Relaxed structures: Fm-3m Ag(111) on Pmc21 AlGaN2(010) [wurtzite (10-10)]

13 cells of Ag(111) on 6 of AlGaN2(010), with [13-4] along [001]; the film is strained by +4.5% and −2.2% in the plane and −0.7% along its normal. The learned potential PET-MAD placed the film on the substrate, for up to three pairs of terminations. DFT then relaxed up to 6 Å on each side of the interface, with the rest of the substrate held and the rest of the film rigid, and the same atoms of each slab alone.

The interface (Ag65Al48Ga48N96), relaxed in r2SCAN+rVV10:
257
Lattice="0 10.1755 0 -9.4244 -5.0877 0 0 0 44.8" pbc="T T F"
N -6.283 -3.123 6.724
N -6.283 1.965 6.724
N -3.141 1.965 6.724
N 0 1.965 6.724
N -3.141 7.052 6.724
N 0 7.052 6.724
Ga -6.283 0.17 6.938
Ga -3.142 0.17 6.938
Ga 0 0.17 6.938
Ga -6.283 5.258 6.938
Ga -3.142 5.258 6.938
Ga 0 5.258 6.938
Al -7.853 -2.557 7.486
Al -7.853 2.531 7.486
Al -4.711 2.531 7.486
Al -1.57 2.531 7.486
Al -4.711 7.619 7.486
Al -1.57 7.619 7.486
N -7.853 -0.666 7.593
N -4.712 -0.666 7.593
N -1.57 -0.666 7.593
N -7.853 4.422 7.593
N -4.712 4.422 7.593
N -1.57 4.422 7.593
N -7.854 -3.193 9.328
N -7.854 1.895 9.328
N -4.713 1.895 9.328
N -1.571 1.895 9.328
N -4.713 6.983 9.328
N -1.571 6.983 9.328
Al -7.854 0.012 9.412
Al -4.712 0.012 9.412
Al -1.571 0.012 9.412
Al -7.854 5.1 9.412
Al -4.712 5.1 9.412
Al -1.571 5.1 9.412
N -6.283 -0.589 10.238
N -3.142 -0.589 10.238
N -6.283 4.499 10.238
N -3.142 4.499 10.238
N 0 4.499 10.238
N 0 9.587 10.238
Ga -6.283 -2.558 10.256
Ga -6.283 2.53 10.256
Ga -3.142 2.53 10.256
Ga 0 2.53 10.256
Ga -3.142 7.618 10.256
Ga 0 7.618 10.256
N -6.283 -3.124 12.124
Ga -6.283 0.002 12.095
Ga -3.141 0.002 12.095
Ga 0 0.002 12.095
N -6.283 1.963 12.124
N -3.141 1.963 12.124
N 0 1.963 12.124
Ga -6.283 5.09 12.095
Ga -3.141 5.09 12.095
Ga 0 5.09 12.095
N -3.141 7.051 12.124
N 0 7.051 12.124
Al -7.854 -2.544 12.997
Al -4.712 -2.544 12.997
N -7.854 -0.655 13.034
N -4.712 -0.655 13.034
N -1.571 -0.655 13.034
Al -7.854 2.544 12.997
Al -4.712 2.544 12.997
Al -1.571 2.544 12.997
N -7.854 4.433 13.034
N -4.712 4.433 13.034
N -1.571 4.433 13.034
Al -1.571 7.632 12.997
N -7.854 -3.199 14.762
Al -7.854 0 14.799
Al -4.712 0 14.799
Al -1.571 0 14.799
N -7.854 1.889 14.762
N -4.712 1.889 14.762
N -1.571 1.889 14.762
Al -7.854 5.088 14.799
Al -4.712 5.088 14.799
Al -1.571 5.088 14.799
N -4.712 6.976 14.762
N -1.571 6.977 14.762
Ga -6.283 -2.542 15.7
N -6.283 -0.58 15.671
N -3.141 -0.58 15.671
Ga -6.283 2.546 15.7
Ga -3.141 2.546 15.7
Ga 0 2.546 15.7
N -6.283 4.507 15.671
N -3.141 4.507 15.671
N 0 4.507 15.671
Ga -3.141 7.634 15.7
Ga 0 7.634 15.7
N 0 9.595 15.671
Ga -6.283 0.002 17.531
Ga -3.141 0.002 17.531
Ga 0 0.002 17.531
Ga -6.283 5.09 17.531
Ga -3.141 5.09 17.531
Ga 0 5.09 17.531
N -6.283 -3.124 17.56
N -6.283 1.963 17.56
N -3.141 1.963 17.56
N 0 1.963 17.56
N -3.141 7.051 17.56
N 0 7.051 17.56
Al -7.854 -2.544 18.432
Al -4.712 -2.544 18.432
Al -7.854 2.544 18.432
Al -4.712 2.544 18.432
Al -1.571 2.544 18.432
Al -1.571 7.632 18.432
N -7.854 -0.655 18.469
N -4.712 -0.655 18.469
N -1.571 -0.655 18.469
N -7.854 4.433 18.469
N -4.712 4.433 18.469
N -1.571 4.433 18.469
N -7.854 -3.199 20.197
Al -7.854 0 20.234
Al -4.712 0 20.234
Al -1.571 0 20.234
N -7.854 1.889 20.197
N -4.712 1.889 20.197
N -1.571 1.889 20.197
Al -7.854 5.088 20.234
Al -4.712 5.088 20.234
Al -1.571 5.088 20.234
N -4.712 6.976 20.197
N -1.571 6.977 20.197
Ga -6.283 -2.542 21.135
N -6.283 -0.58 21.106
N -3.141 -0.58 21.106
Ga -6.283 2.546 21.135
Ga -3.141 2.546 21.135
Ga 0 2.546 21.135
N -6.283 4.507 21.106
N -3.141 4.507 21.106
N 0 4.507 21.106
Ga -3.141 7.634 21.135
Ga 0 7.634 21.135
N 0 9.595 21.106
N -6.282 -3.128 22.991
Ga -9.422 -0.003 22.97
Ga -6.276 0.001 22.966
Ga -3.134 0.002 22.964
Ga -0.001 -0.001 22.965
N -9.415 1.958 22.993
N -6.278 1.961 22.993
N -3.141 1.961 22.99
N -0.003 1.96 22.991
Ga -6.283 5.085 22.967
Ga -3.136 5.085 22.968
N -3.133 7.047 22.99
Al -7.858 -2.537 23.838
Al -4.706 -2.535 23.831
Al -7.846 2.555 23.847
Al -4.707 2.553 23.849
Al -1.575 2.551 23.85
Al -1.56 7.638 23.842
N -7.845 -0.652 23.895
N -4.701 -0.65 23.895
N -1.569 -0.653 23.9
N -7.857 4.439 23.895
N -4.71 4.437 23.892
N -1.568 4.436 23.906
N -7.861 -3.216 25.62
N -7.837 1.868 25.628
N -4.703 1.878 25.627
N -1.581 1.877 25.627
N -4.705 6.961 25.61
N -1.559 6.952 25.622
Al -7.838 -0.015 25.691
Al -4.687 -0.011 25.692
Al -1.562 -0.018 25.701
Al -7.865 5.067 25.697
Al -4.715 5.067 25.686
Al -1.568 5.064 25.71
Ga -6.28 -2.486 26.43
N -9.404 -0.602 26.5
N -6.258 -0.602 26.49
N -3.127 -0.6 26.535
Ga -9.408 2.56 26.503
Ga -6.269 2.584 26.513
Ga -0.012 2.594 26.488
N -6.291 4.479 26.474
N -3.149 4.499 26.521
Ga -3.129 7.67 26.458
N -0.003 9.549 26.501
Ga -3.147 2.583 26.552
Ag -2.658 0.686 28.622
Ag -3.786 5.423 28.648
Ag -8.508 -0.801 28.74
Ag -5.656 -0.071 28.68
Ag -6.71 4.677 28.715
Ag -7.659 1.969 28.839
Ag -1.065 6.323 28.795
Ag -0.345 9.055 28.79
Ag -9.013 -3.569 28.856
Ag -4.738 2.623 28.867
Ag -1.824 3.364 28.855
Ag -6.171 -2.809 28.978
Ag -3.346 8.182 28.959
Ag -1.977 -0.888 31.118
Ag -7.119 0.275 31.093
Ag -4.19 1.005 31.082
Ag -1.3 1.795 31.112
Ag -9.279 2.255 31.132
Ag -6.356 3.012 31.138
Ag -3.459 3.779 31.125
Ag -0.589 4.589 31.121
Ag -8.458 4.97 31.097
Ag -5.58 5.711 31.113
Ag -2.752 6.505 31.119
Ag -7.846 -2.433 31.159
Ag -4.941 -1.653 31.187
Ag -6.564 -1.378 33.442
Ag -3.665 -0.596 33.442
Ag -0.765 0.187 33.442
Ag -8.739 0.578 33.442
Ag -5.839 1.361 33.442
Ag -2.94 2.144 33.442
Ag -0.04 2.927 33.442
Ag -8.014 3.318 33.442
Ag -5.115 4.101 33.442
Ag -2.215 4.883 33.442
Ag -7.289 6.058 33.442
Ag -4.39 6.84 33.442
Ag -1.49 7.623 33.442
Ag -8.92 -3.792 35.755
Ag -6.02 -3.009 35.755
Ag -8.195 -1.052 35.755
Ag -5.295 -0.269 35.755
Ag -2.396 0.514 35.755
Ag -7.47 1.688 35.755
Ag -4.57 2.47 35.755
Ag -1.671 3.253 35.755
Ag -6.745 4.427 35.755
Ag -3.845 5.21 35.755
Ag -0.946 5.993 35.755
Ag -3.12 7.949 35.755
Ag -0.221 8.732 35.755
Ag -7.655 -2.673 38.086
Ag -4.755 -1.89 38.086
Ag -6.93 0.067 38.086
Ag -4.03 0.85 38.086
Ag -1.13 1.632 38.086
Ag -9.105 2.024 38.086
Ag -6.205 2.806 38.086
Ag -3.305 3.589 38.086
Ag -0.405 4.372 38.086
Ag -8.38 4.763 38.086
Ag -5.48 5.546 38.086
Ag -2.58 6.329 38.086
Ag -1.855 9.068 38.086

The strained slab of Fm-3m Ag(111) alone (Ag65), relaxed in r2SCAN+rVV10:
65
Lattice="0 10.1755 0 -9.4244 -5.0877 0 0 0 22.4" pbc="T T F"
Ag -9.045 -3.558 6.584
Ag -6.143 -2.776 6.584
Ag -8.316 -0.819 6.583
Ag -5.417 -0.037 6.584
Ag -2.515 0.747 6.583
Ag -7.591 1.921 6.584
Ag -4.691 2.703 6.584
Ag -1.794 3.487 6.584
Ag -6.867 4.66 6.585
Ag -3.968 5.444 6.584
Ag -1.066 6.225 6.584
Ag -3.241 8.183 6.585
Ag -0.342 8.964 6.584
Ag -7.775 -2.446 8.897
Ag -4.875 -1.663 8.897
Ag -1.975 -0.88 8.897
Ag -7.05 0.293 8.897
Ag -4.149 1.076 8.897
Ag -1.25 1.859 8.899
Ag -9.224 2.251 8.898
Ag -6.324 3.033 8.898
Ag -3.425 3.816 8.898
Ag -0.524 4.598 8.897
Ag -8.5 4.99 8.897
Ag -5.599 5.773 8.898
Ag -2.699 6.555 8.897
Ag -9.42 -2.118 11.206
Ag -6.52 -1.335 11.206
Ag -3.62 -0.552 11.206
Ag -0.721 0.23 11.206
Ag -8.695 0.622 11.206
Ag -5.795 1.404 11.206
Ag -2.896 2.187 11.206
Ag -7.97 3.361 11.206
Ag -5.07 4.144 11.206
Ag -2.171 4.927 11.206
Ag -7.245 6.101 11.206
Ag -4.345 6.883 11.206
Ag -1.446 7.666 11.206
Ag -8.876 -3.748 13.519
Ag -5.976 -2.966 13.519
Ag -8.151 -1.009 13.519
Ag -5.251 -0.226 13.519
Ag -2.351 0.557 13.519
Ag -7.426 1.731 13.519
Ag -4.526 2.513 13.519
Ag -1.626 3.296 13.519
Ag -6.701 4.47 13.519
Ag -3.801 5.253 13.519
Ag -0.901 6.036 13.519
Ag -3.076 7.993 13.519
Ag -0.176 8.775 13.519
Ag -7.611 -2.63 15.85
Ag -4.711 -1.847 15.85
Ag -6.886 0.11 15.85
Ag -3.986 0.893 15.85
Ag -1.086 1.675 15.85
Ag -9.06 2.067 15.85
Ag -6.161 2.849 15.85
Ag -3.261 3.632 15.85
Ag -0.361 4.415 15.85
Ag -8.335 4.806 15.85
Ag -5.436 5.589 15.85
Ag -2.536 6.372 15.85
Ag -1.811 9.111 15.85
